Relaxed structures from a DFT study of an O vacancy holding one H in amorphous InGaZnO4 of low density (5.53 g/cm³)

They can include metastable forms and reference structures, such as a clean host or a free molecule. Learned potentials proposed many of the starting structures, and made any amorphous part.

A periodic cell (Ga24HIn24O95Zn24, charge -1), relaxed in r2SCAN:
168
Lattice="13.157 0 0 0 13.157 0 0 0 13.157" pbc="T T T"
O 0.362 9.63 0.014
O 7.964 12.401 0.081
Zn 3.55 13.007 0.212
In 4.963 8.5 0.272
O 10.668 9.803 0.271
Zn 0.364 13.145 0.338
O 8.828 5.035 0.378
Zn 5.041 2.934 0.493
O 3.416 1.731 0.582
O 2.592 4.809 0.557
Ga 9.499 0.106 0.713
O 6.478 1.714 0.713
In 7.935 3.195 0.74
In 2.295 10.272 0.743
O 10.874 6.9 0.915
In 6.21 11.635 0.955
In 6.946 6.266 1.146
Zn 9.582 8.347 1.104
Ga 12.199 10.222 1.206
O 3.27 8.563 1.43
O 4.051 11.59 1.448
O 12.495 12.005 1.546
O 5.959 4.417 1.609
O 0.732 6.413 1.587
In 10.55 4.856 1.691
Ga 0.11 2.513 1.782
O 11.575 3 2.017
O 5.933 7.92 2.118
O 1.041 0.966 2.286
Ga 2.014 5.33 2.296
O 9.863 0.355 2.418
Zn 2.732 1.99 2.399
Zn 12.352 7.218 2.408
O 1.473 10.697 2.626
O 1.439 3.563 2.686
O 8.948 3.605 2.699
O 8.189 6.398 2.74
O 12.046 9.122 2.7
O 6.724 10.999 2.786
O 9.141 9.008 2.876
Zn 10.217 2.137 3.074
O 3.622 5.814 3.097
O 4.324 2.775 3.196
Ga 4.948 4.515 3.165
In 4.055 8.049 3.284
O 11.543 5.653 3.376
Zn 3.723 11.86 3.375
In 0.387 12.396 3.353
In 7.471 8.165 3.735
Ga 10.632 9.379 3.895
O 5.062 0.009 4.002
O 2.036 7.979 4.096
In 8.163 4.99 4.225
Ga 1.812 9.817 4.211
Ga 6.665 12.153 4.163
Zn 10.03 12.722 4.172
O 3.677 10.082 4.272
O 2.226 12.629 4.438
O 5.963 4.938 4.648
Ga 4.688 1.682 4.665
Zn 1.583 3.325 4.802
Ga 12.37 4.862 4.809
O 5.614 8.215 4.812
O 10.229 10.927 4.79
O 8.097 13.107 4.752
O 12.142 13.059 4.767
O 10.263 1.645 4.93
O 1.095 5.268 4.853
O 12.817 3.035 5.069
O 8.236 6.857 5.345
O 11.206 8.307 5.261
O 0.528 10.453 5.304
O 2.941 2.065 5.393
Ga 1.833 6.849 5.529
Zn 5.383 6.555 5.698
Zn 4.969 9.911 5.708
O 6.432 11.093 5.657
Ga 11.949 1.549 5.82
In 8.366 1.726 5.764
O 6.057 2.07 5.773
O 8.309 3.79 5.89
Ga 2.213 0.44 5.961
O 11.563 5.538 6.301
O 3.49 6.562 6.272
Zn 12.684 9.088 6.272
Zn 12.853 11.951 6.274
In 10.014 7.001 6.403
Zn 10.074 10.533 6.63
In 6.384 3.863 6.728
O 0.67 7.618 6.713
O 0.552 0.514 6.778
Zn 7.087 12.236 6.982
O 5.825 5.749 7.432
O 9.613 8.821 7.447
O 11.891 10.711 7.42
O 11.265 1.688 7.529
O 3.023 0.014 7.585
O 8.133 0.722 7.582
O 4.409 10.293 7.59
In 12.963 6.062 7.839
O 8.474 11.119 7.905
O 6.603 8.312 8.02
O 8.892 5.991 8.12
In 3.623 6.048 8.274
Ga 8.11 9.369 8.331
Ga 4.243 12.012 8.279
O 5.867 12.845 8.422
Ga 7.168 6.516 8.497
O 6.699 3.051 8.596
O 1.608 5.682 8.644
O 11.39 7.184 8.636
O 0.731 2.695 8.691
Ga 12.034 2.768 8.744
Zn 9.22 12.771 8.725
Ga 5.111 9.125 8.811
In 1.406 0.766 8.871
O 11.73 4.572 8.936
Ga 6.851 1.241 8.978
Ga 10.362 5.738 9.205
Zn 12.172 11.389 9.216
O 3.881 4.287 9.287
Zn 10.554 8.719 9.341
O 3.908 7.878 9.386
Zn 1.91 3.991 9.532
O 0.597 12.263 9.732
O 8.602 8.586 9.926
O 10.6 12.359 9.918
H 5.801 9.965 10.017
O 6.633 5.909 10.117
O 3.686 11.798 10.058
O 8.229 0.681 10.274
In 5.669 3.812 10.321
O 5.723 1.589 10.542
O 11.567 2.305 10.505
O 1.374 9.364 10.51
O 11.662 9.83 10.528
O 2.539 1.404 10.609
Zn 4.189 0.484 10.708
Zn 1.855 11.349 10.828
Ga 2.82 8.289 10.85
O 9.977 6.018 10.987
In 10.187 0.99 11.12
O 1.089 4.139 11.358
Zn 4.915 10.873 11.352
Ga 13.017 8.997 11.506
In 8.02 5.694 11.639
O 2.634 6.7 11.747
O 12.693 7.191 11.684
In 10.195 11.008 11.713
Zn 12.498 3.254 11.841
In 8.064 9.393 11.824
O 7.148 3.799 11.858
O 4.272 3.812 12.02
O 3.63 9.508 12.02
In 7.04 0.824 12.065
In 2.322 2.707 12.235
Ga 11.184 6.332 12.339
O 5.225 12.623 12.284
Ga 3.87 5.538 12.56
O 10.819 12.788 12.624
In 0.879 5.834 12.686
O 6.218 9.992 12.687
O 1.896 12.091 12.722
O 5.364 6.544 12.82
O 9.137 1.715 12.887
O 12.006 4.774 12.935
O 8.085 7.59 12.919
O 0.366 2.005 13.108

A periodic cell (Ga24HIn24O95Zn24, charge -1), relaxed in HSE06:
168
Lattice="13.157 0 0 0 13.157 0 0 0 13.157" pbc="T T T"
O 0.368 9.641 0.03
O 7.936 12.413 0.084
Zn 3.558 13.013 0.209
In 4.954 8.504 0.275
O 10.679 9.813 0.295
Zn 0.389 13.153 0.347
O 8.849 5.025 0.369
Zn 5.052 2.958 0.464
O 2.597 4.817 0.543
O 3.422 1.745 0.562
Ga 9.473 0.107 0.707
O 6.488 1.744 0.689
In 7.947 3.204 0.715
In 2.289 10.29 0.769
O 10.869 6.881 0.91
In 6.199 11.629 0.947
In 6.926 6.269 1.129
Zn 9.602 8.348 1.116
Ga 12.209 10.232 1.224
O 3.28 8.6 1.44
O 4.046 11.6 1.449
O 5.943 4.435 1.596
O 0.745 6.417 1.567
O 12.517 12.013 1.55
In 10.549 4.849 1.695
Ga 0.114 2.527 1.772
O 11.579 3.004 2.009
O 5.925 7.918 2.114
O 1.047 0.985 2.28
Ga 2.026 5.337 2.271
O 9.858 0.351 2.403
Zn 2.739 2.028 2.371
Zn 12.356 7.21 2.385
O 1.456 10.699 2.644
O 1.434 3.582 2.678
O 8.949 3.606 2.687
O 8.148 6.362 2.728
O 12.027 9.115 2.701
O 6.724 11.062 2.777
O 9.129 8.974 2.898
Zn 10.213 2.13 3.059
O 3.619 5.829 3.087
O 4.306 2.807 3.214
Ga 4.946 4.533 3.153
In 4.058 8.064 3.282
In 0.402 12.425 3.347
O 11.553 5.646 3.366
Zn 3.737 11.873 3.384
In 7.469 8.109 3.73
Ga 10.621 9.381 3.899
O 5.051 0.055 3.983
O 2.064 7.994 4.123
In 8.147 4.962 4.213
Ga 1.828 9.832 4.226
Ga 6.648 12.203 4.155
Zn 10.006 12.722 4.161
O 3.69 10.088 4.264
O 2.225 12.629 4.441
O 5.965 4.938 4.632
Ga 4.677 1.711 4.673
O 8.085 13.139 4.745
Zn 1.575 3.338 4.809
Ga 12.37 4.874 4.811
O 5.622 8.2 4.805
O 10.221 10.932 4.785
O 12.168 13.066 4.763
O 10.262 1.632 4.92
O 1.088 5.276 4.88
O 12.807 3.047 5.069
O 8.263 6.825 5.317
O 11.188 8.343 5.291
O 2.929 2.065 5.398
O 0.569 10.443 5.351
Ga 1.837 6.852 5.54
O 6.382 11.16 5.647
Zn 5.367 6.535 5.692
Zn 4.984 9.909 5.698
Ga 11.947 1.552 5.804
In 8.387 1.718 5.789
O 6.038 2.08 5.789
O 8.294 3.769 5.874
Ga 2.218 0.436 5.965
O 11.559 5.568 6.292
O 3.489 6.557 6.288
Zn 12.698 9.091 6.289
Zn 12.867 11.95 6.271
In 10.008 7.006 6.395
Zn 10.09 10.501 6.625
In 6.392 3.851 6.736
O 0.672 7.61 6.723
O 0.57 0.504 6.79
Zn 7.073 12.241 6.996
O 5.84 5.731 7.421
O 11.887 10.726 7.429
O 11.274 1.694 7.509
O 9.613 8.803 7.465
O 3.031 -0.001 7.583
O 8.13 0.718 7.595
O 4.428 10.28 7.593
In 12.953 6.064 7.834
O 8.452 11.096 7.896
O 6.613 8.297 8.04
O 8.903 5.999 8.12
In 3.604 6.042 8.275
Ga 8.116 9.353 8.348
Ga 4.248 11.997 8.275
O 5.857 12.853 8.443
Ga 7.172 6.496 8.489
O 6.702 3.053 8.603
O 1.599 5.642 8.596
O 0.719 2.657 8.727
Ga 12.027 2.753 8.744
O 11.409 7.173 8.676
Ga 5.11 9.103 8.811
Zn 9.168 12.717 8.766
In 1.417 0.746 8.866
O 11.721 4.557 8.901
Ga 6.854 1.246 8.986
Ga 10.37 5.727 9.201
Zn 12.164 11.393 9.231
O 3.892 4.3 9.283
O 3.893 7.87 9.377
Zn 10.559 8.703 9.369
Zn 1.908 3.976 9.514
O 0.598 12.265 9.736
O 10.583 12.345 9.938
O 8.611 8.609 9.95
H 5.812 9.94 10.017
O 6.657 5.902 10.113
O 3.69 11.787 10.051
O 8.223 0.673 10.284
In 5.678 3.822 10.317
O 11.529 2.312 10.504
O 1.372 9.359 10.528
O 2.556 1.391 10.601
O 5.738 1.602 10.552
O 11.664 9.827 10.555
Zn 4.212 0.478 10.678
Zn 1.857 11.347 10.826
Ga 2.818 8.287 10.85
O 9.987 5.996 10.985
In 10.18 0.975 11.121
O 1.106 4.128 11.355
Zn 4.909 10.866 11.357
Ga 13.02 8.996 11.528
In 8.036 5.7 11.637
O 2.621 6.696 11.733
O 12.694 7.195 11.712
In 10.196 10.991 11.733
Zn 12.511 3.24 11.829
In 8.061 9.39 11.845
O 7.133 3.839 11.868
O 4.265 3.825 11.998
O 3.639 9.491 12.015
In 7.033 0.817 12.068
In 2.334 2.697 12.21
Ga 11.189 6.313 12.339
O 5.223 12.621 12.279
Ga 3.862 5.545 12.541
O 10.785 12.779 12.624
In 0.88 5.822 12.675
O 6.215 9.984 12.699
O 1.906 12.085 12.729
O 5.34 6.56 12.822
O 9.128 1.712 12.874
O 12.027 4.769 12.923
O 8.076 7.575 12.913
O 0.382 2.01 13.106

A periodic cell (Ga24HIn24O95Zn24, charge +1), relaxed in r2SCAN:
168
Lattice="13.157 0 0 0 13.157 0 0 0 13.157" pbc="T T T"
O 10.493 9.778 0.056
O 7.891 12.223 0.115
Zn 3.632 12.904 0.268
O 8.787 4.891 0.37
In 4.782 8.42 0.368
Zn 0.435 13.08 0.414
O 2.574 4.758 0.613
O 3.358 1.62 0.656
O 6.414 1.684 0.672
Zn 4.932 2.87 0.688
Ga 9.426 13.093 0.718
In 7.895 3.09 0.799
In 2.215 10.224 0.754
O 10.79 6.878 0.872
Zn 9.443 8.328 0.931
In 6.901 6.217 1.112
Ga 12.012 10.244 1.05
In 6.241 11.384 1.075
O 3.123 8.512 1.53
O 4.103 11.467 1.485
O 12.407 11.978 1.538
O 0.687 6.367 1.599
O 5.916 4.396 1.657
In 10.517 4.811 1.661
Ga 0.052 2.456 1.792
O 11.515 2.944 2.033
O 5.835 7.831 2.159
O 0.956 0.899 2.336
Ga 1.955 5.283 2.337
Zn 12.274 7.208 2.298
O 9.717 0.281 2.429
Zn 2.656 1.933 2.461
O 11.921 9.124 2.55
O 1.487 10.729 2.64
O 1.355 3.508 2.718
O 8.883 3.554 2.736
O 8.152 6.399 2.702
O 9.042 9.025 2.718
Zn 10.146 2.066 3.036
O 6.664 10.884 3.004
O 4.25 2.833 3.188
Ga 4.9 4.564 3.219
O 3.541 5.816 3.163
O 11.495 5.636 3.333
In 4.015 8.038 3.365
Zn 3.642 11.835 3.37
In 0.286 12.322 3.398
In 7.407 8.204 3.663
Ga 10.518 9.385 3.736
O 4.958 0.127 3.831
In 8.118 5.024 4.204
O 2.002 7.972 4.152
Ga 1.833 9.826 4.211
Ga 6.418 12.183 4.234
Zn 9.839 12.678 4.181
O 3.674 10.068 4.339
O 2.166 12.53 4.492
Ga 4.63 1.742 4.654
O 5.938 4.981 4.701
O 10.17 10.904 4.691
Zn 1.479 3.247 4.837
Ga 12.305 4.846 4.769
O 10.134 1.533 4.917
O 1.046 5.197 4.865
O 5.624 8.268 4.865
O 7.933 13.035 4.883
O 12.146 12.995 4.919
O 12.693 3.005 5.17
O 11.039 8.391 5.213
O 0.421 10.398 5.203
O 8.169 6.916 5.327
O 2.874 2.012 5.374
Ga 1.894 6.741 5.512
In 8.196 1.797 5.657
Ga 11.806 1.48 5.792
O 5.993 2.174 5.771
Zn 5.45 6.612 5.767
Zn 4.953 9.869 5.837
O 8.291 3.847 5.893
Zn 12.758 8.831 5.904
O 5.927 11.502 5.88
Ga 2.287 0.349 6
O 11.517 5.62 6.224
O 3.541 6.453 6.272
In 9.939 7.025 6.379
Zn 12.973 11.846 6.372
Zn 10.254 10.44 6.508
O 0.697 7.523 6.664
In 6.394 3.966 6.796
Zn 7.363 12.268 6.833
O 0.696 0.329 6.935
O 3.274 0.034 7.571
O 8.166 0.877 7.569
O 11.228 1.426 7.6
O 5.944 5.903 7.572
O 9.764 8.831 7.648
O 11.972 10.613 7.558
In 12.999 5.91 7.735
O 8.825 11.334 7.678
O 4.479 10.103 7.751
O 8.986 6.062 8.121
O 6.942 8.636 8.214
Ga 4.292 11.852 8.233
Zn 9.778 0.025 8.275
In 3.635 6.083 8.315
Ga 7.329 6.787 8.458
Ga 8.441 9.738 8.54
O 6.683 3.098 8.645
O 1.631 5.596 8.586
O 6.069 12.607 8.589
O 0.695 2.616 8.722
O 11.645 7.136 8.723
Zn 11.46 8.992 8.715
Ga 12.012 2.655 8.78
O 11.666 4.462 8.767
In 1.563 0.744 8.895
Ga 7.053 1.324 9.048
Ga 10.477 5.791 9.192
Ga 5.31 9.186 9.158
O 3.875 4.293 9.31
Zn 12.273 11.586 9.285
H 6.466 12.078 9.298
O 4.037 7.812 9.468
Zn 1.882 3.95 9.55
O 0.717 12.308 9.846
O 10.597 12.406 9.823
O 3.723 11.725 10.025
O 7.115 6.811 10.283
O 8.223 0.66 10.354
In 5.478 3.555 10.374
O 8.638 9.851 10.387
O 11.781 9.865 10.45
O 5.727 1.442 10.488
O 11.487 2.285 10.534
O 1.416 9.292 10.478
O 2.654 1.453 10.592
Zn 4.18 0.342 10.761
Ga 2.859 8.222 10.854
Zn 1.927 11.248 10.861
O 10.053 5.971 10.964
In 10.142 0.926 11.169
Zn 4.977 10.692 11.31
O 1.083 4.071 11.382
In 7.21 8.659 11.358
In 10.161 10.866 11.446
Ga 13.052 8.963 11.468
In 8.132 5.55 11.613
O 7.07 3.833 11.688
O 12.74 7.168 11.714
O 2.634 6.636 11.767
Zn 12.48 3.209 11.859
In 6.985 0.66 12.109
O 4.228 3.709 12.117
O 3.552 9.479 12.084
In 2.29 2.621 12.291
Ga 11.225 6.324 12.329
O 5.222 12.473 12.253
Ga 3.848 5.461 12.592
O 10.637 12.579 12.555
In 0.886 5.778 12.707
O 5.315 6.52 12.81
O 6.193 9.795 12.825
O 1.933 12.053 12.759
O 8.058 7.478 12.874
O 9.078 1.592 12.953
O 11.993 4.74 12.951
O 0.335 1.945 13.13
O 0.268 9.666 13.132

A periodic cell (Ga24HIn24O95Zn24, charge +1), relaxed in HSE06:
168
Lattice="13.157 0 0 0 13.157 0 0 0 13.157" pbc="T T T"
O 10.489 9.79 0.072
O 7.857 12.252 0.109
Zn 3.63 12.92 0.267
O 8.807 4.885 0.354
In 4.781 8.435 0.378
Zn 0.444 13.085 0.418
O 3.372 1.648 0.638
O 6.433 1.726 0.632
Zn 4.949 2.905 0.634
O 2.577 4.767 0.596
Ga 9.4 13.099 0.7
In 7.924 3.096 0.776
In 2.208 10.239 0.775
O 10.781 6.861 0.862
Zn 9.445 8.326 0.94
In 6.87 6.218 1.098
Ga 12.011 10.25 1.065
In 6.228 11.402 1.069
O 3.139 8.552 1.542
O 4.103 11.497 1.491
O 12.424 11.98 1.546
O 5.891 4.41 1.647
O 0.697 6.368 1.578
In 10.527 4.797 1.653
Ga 0.064 2.463 1.788
O 11.525 2.939 2.025
O 5.829 7.831 2.161
O 0.974 0.913 2.33
Ga 1.966 5.287 2.312
Zn 12.273 7.198 2.275
O 9.702 0.275 2.407
Zn 2.674 1.97 2.438
O 11.895 9.115 2.549
O 1.356 3.523 2.713
O 8.891 3.55 2.714
O 8.112 6.359 2.686
O 9.026 8.989 2.748
O 1.484 10.736 2.657
Zn 10.149 2.053 3.02
O 6.676 10.967 2.982
O 4.234 2.854 3.236
Ga 4.896 4.572 3.217
O 3.537 5.822 3.155
O 11.504 5.622 3.318
In 4.019 8.045 3.364
Zn 3.646 11.846 3.383
In 0.308 12.35 3.397
In 7.409 8.133 3.668
Ga 10.506 9.386 3.745
O 4.936 0.154 3.876
Zn 9.76 12.658 4.148
In 8.11 4.994 4.186
O 2.03 7.978 4.175
Ga 1.848 9.833 4.222
Ga 6.396 12.213 4.243
O 3.687 10.067 4.334
O 2.165 12.526 4.51
Ga 4.614 1.768 4.696
O 5.946 4.982 4.687
O 10.182 10.915 4.689
Ga 12.303 4.85 4.77
O 10.116 1.51 4.901
Zn 1.468 3.25 4.854
O 1.036 5.194 4.898
O 5.631 8.244 4.859
O 12.2 13.016 4.924
O 7.908 13.056 4.895
O 12.672 3.01 5.165
O 11.022 8.424 5.246
O 0.448 10.378 5.228
O 8.207 6.878 5.297
O 2.858 2.01 5.408
Ga 1.896 6.736 5.519
In 8.198 1.792 5.677
Ga 11.781 1.482 5.77
O 5.992 2.198 5.793
Zn 5.428 6.589 5.769
Zn 4.968 9.861 5.828
O 8.291 3.832 5.872
Zn 12.765 8.825 5.913
O 5.937 11.492 5.874
Ga 2.293 0.338 6.022
O 11.514 5.64 6.215
O 3.535 6.443 6.291
In 9.937 7.025 6.38
Zn 12.984 11.834 6.367
Zn 10.259 10.414 6.507
O 0.696 7.51 6.668
In 6.422 3.972 6.806
Zn 7.361 12.258 6.843
O 0.727 0.281 6.978
O 3.292 0.024 7.583
O 8.167 0.87 7.577
O 11.226 1.423 7.582
O 5.969 5.896 7.567
O 11.97 10.607 7.568
In 12.988 5.91 7.729
O 9.763 8.815 7.67
O 4.491 10.093 7.75
O 8.825 11.315 7.673
O 8.992 6.064 8.119
O 6.951 8.631 8.217
Ga 4.3 11.836 8.236
Zn 9.786 0.01 8.267
In 3.607 6.078 8.321
O 1.619 5.555 8.546
Ga 7.338 6.786 8.464
O 6.705 3.108 8.647
Ga 8.446 9.732 8.553
O 6.072 12.594 8.599
O 0.684 2.58 8.742
O 11.655 4.447 8.737
O 11.655 7.12 8.743
Zn 11.46 8.979 8.73
Ga 12.005 2.642 8.775
In 1.563 0.721 8.908
Ga 7.068 1.337 9.052
Ga 5.311 9.163 9.148
Ga 10.48 5.776 9.186
O 3.885 4.3 9.298
Zn 12.271 11.576 9.295
H 6.474 12.066 9.299
Zn 1.877 3.929 9.532
O 4.02 7.805 9.457
O 10.591 12.402 9.829
O 0.705 12.311 9.874
O 3.727 11.715 10.022
O 7.139 6.834 10.286
O 8.222 0.682 10.366
In 5.486 3.569 10.356
O 8.638 9.854 10.4
O 5.735 1.46 10.473
O 11.469 2.282 10.53
O 1.414 9.29 10.498
O 11.78 9.853 10.468
O 2.655 1.441 10.592
Zn 4.195 0.345 10.725
Ga 2.862 8.226 10.858
Zn 1.928 11.248 10.866
O 10.061 5.951 10.96
In 10.14 0.917 11.166
Zn 4.967 10.7 11.33
O 1.092 4.064 11.378
In 7.199 8.673 11.361
Ga 13.056 8.961 11.489
In 10.168 10.853 11.451
In 8.142 5.574 11.615
O 7.048 3.892 11.674
O 2.62 6.634 11.75
O 12.739 7.171 11.737
Zn 12.489 3.195 11.851
In 6.973 0.667 12.096
O 4.218 3.729 12.083
O 3.555 9.469 12.09
O 5.212 12.497 12.244
In 2.298 2.62 12.272
Ga 11.228 6.308 12.325
O 10.604 12.569 12.546
Ga 3.837 5.473 12.57
In 0.885 5.769 12.694
O 5.288 6.543 12.818
O 6.189 9.803 12.84
O 1.939 12.047 12.773
O 9.094 1.6 12.945
O 12.005 4.734 12.942
O 8.036 7.481 12.876
O 0.352 1.95 13.131
O 0.267 9.675 13.147

A periodic cell (Ga24HIn24O95Zn24, charge +1), relaxed in r2SCAN:
168
Lattice="13.157 0 0 0 13.157 0 0 0 13.157" pbc="T T T"
O 0.364 1.955 0.014
O 0.249 9.669 0.001
O 10.492 9.757 0.092
O 7.82 12.164 0.184
In 4.671 8.264 0.315
Zn 3.669 12.876 0.265
O 2.619 4.759 0.398
O 8.831 4.906 0.379
Zn 0.418 13.118 0.513
O 3.33 1.558 0.72
O 6.435 1.649 0.664
In 7.895 3.097 0.725
Zn 4.932 2.812 0.777
In 2.213 10.205 0.783
Ga 9.367 13.063 0.75
O 10.831 6.866 0.891
Zn 9.464 8.29 0.971
In 6.869 6.201 1.096
Ga 11.999 10.237 1.092
In 6.251 11.227 1.184
O 4.145 11.454 1.515
O 0.763 6.371 1.556
O 3.091 8.489 1.566
O 12.389 11.968 1.597
O 5.994 4.358 1.692
In 10.527 4.804 1.686
Ga 0.069 2.508 1.828
O 11.515 2.937 2.041
Ga 2.094 5.261 2.129
O 5.807 7.816 2.14
Zn 12.352 7.186 2.284
O 0.905 0.932 2.41
O 9.639 0.24 2.469
Zn 2.638 1.899 2.512
O 11.952 9.093 2.582
O 1.405 3.569 2.711
O 8.897 3.564 2.733
O 8.124 6.411 2.694
O 1.505 10.713 2.671
O 9.074 9.005 2.755
Zn 10.116 2.038 2.987
O 4.289 2.813 3.147
O 3.574 5.779 3.127
Ga 4.948 4.547 3.221
O 6.66 10.8 3.15
O 11.569 5.633 3.33
In 4.022 8.005 3.367
Zn 3.624 11.811 3.377
In 0.286 12.301 3.438
In 7.401 8.208 3.657
Ga 10.558 9.346 3.778
O 4.966 0.104 3.872
In 8.123 5.021 4.184
O 2.031 7.917 4.202
Ga 1.821 9.768 4.224
Zn 9.857 12.646 4.209
Ga 6.418 12.187 4.286
O 3.661 10.05 4.369
O 2.176 12.569 4.464
Ga 4.66 1.757 4.636
O 5.944 4.975 4.73
O 10.2 10.88 4.711
Ga 12.297 4.825 4.792
O 10.133 1.502 4.88
Zn 1.498 3.301 4.853
O 5.622 8.248 4.881
O 7.929 12.978 4.986
O 12.158 12.975 4.966
O 12.693 2.976 5.112
O 1.003 5.174 5.185
O 0.433 10.39 5.213
O 2.89 2.04 5.332
O 8.17 6.916 5.328
O 11.058 8.411 5.31
Ga 1.935 6.745 5.613
In 8.238 1.802 5.673
O 6.042 2.177 5.731
Ga 11.794 1.481 5.764
Zn 5.474 6.597 5.81
O 8.333 3.861 5.888
Zn 4.896 9.779 5.87
Ga 2.291 0.382 5.975
O 5.827 11.546 5.962
Zn 12.77 8.882 6.067
O 11.466 5.578 6.235
O 3.587 6.492 6.385
In 9.925 7.012 6.411
Zn 12.982 11.825 6.404
Zn 10.266 10.367 6.523
In 6.456 3.964 6.803
O 0.75 7.563 6.762
Zn 7.479 12.341 6.909
O 0.748 0.268 6.967
O 3.346 0.03 7.475
Ga 4.796 12.097 7.484
O 8.305 0.99 7.606
O 11.245 1.405 7.572
O 5.971 5.894 7.619
O 12.012 10.523 7.563
In 13.041 5.864 7.652
O 9.724 8.796 7.726
O 8.897 11.316 7.671
O 4.444 10.275 7.765
O 8.983 6.042 8.156
O 6.904 8.689 8.243
Zn 9.822 0.044 8.308
O 1.747 5.418 8.432
O 6.183 12.736 8.447
In 3.704 6.166 8.451
Ga 7.34 6.831 8.492
O 6.512 3.002 8.615
Ga 8.419 9.779 8.584
O 0.646 2.523 8.68
O 11.687 7.087 8.674
Ga 11.971 2.603 8.791
O 11.742 4.438 8.785
Zn 11.41 8.927 8.779
In 1.575 0.677 8.903
Ga 6.99 1.19 9.025
Ga 10.517 5.761 9.183
Ga 5.288 9.349 9.161
H 3.37 11.222 9.229
Zn 12.23 11.529 9.285
O 3.95 8.019 9.416
Zn 1.503 3.974 9.566
O 0.598 12.358 9.915
O 10.583 12.389 9.852
O 4.181 5.007 10.105
O 3.468 11.621 10.109
O 7.159 6.863 10.312
O 8.2 0.68 10.405
O 8.611 9.856 10.429
O 2.674 1.428 10.549
O 5.713 1.4 10.511
In 5.594 3.498 10.457
O 1.323 9.373 10.504
O 11.72 9.831 10.478
Zn 4.199 0.264 10.592
O 11.463 2.269 10.555
Ga 2.795 8.339 10.834
O 10.092 5.96 10.955
Zn 1.701 11.308 11.048
In 10.104 0.915 11.205
Zn 4.984 10.645 11.333
O 1.063 4.019 11.393
In 7.197 8.671 11.413
Ga 12.997 8.951 11.51
In 10.13 10.854 11.483
In 8.172 5.588 11.63
O 7.205 3.814 11.714
O 2.59 6.743 11.717
O 12.726 7.15 11.696
Zn 12.456 3.154 11.92
In 6.918 0.562 12.111
Ga 3.896 5.383 12.06
O 3.502 9.499 12.137
O 4.316 3.52 12.182
O 5.133 12.428 12.156
In 2.347 2.589 12.302
Ga 11.236 6.288 12.348
O 10.583 12.548 12.595
In 0.919 5.793 12.664
O 5.304 6.431 12.73
O 8.071 7.475 12.905
O 6.126 9.703 12.899
O 1.893 12.07 12.87
O 9.11 1.569 13.014
O 12.021 4.721 12.969
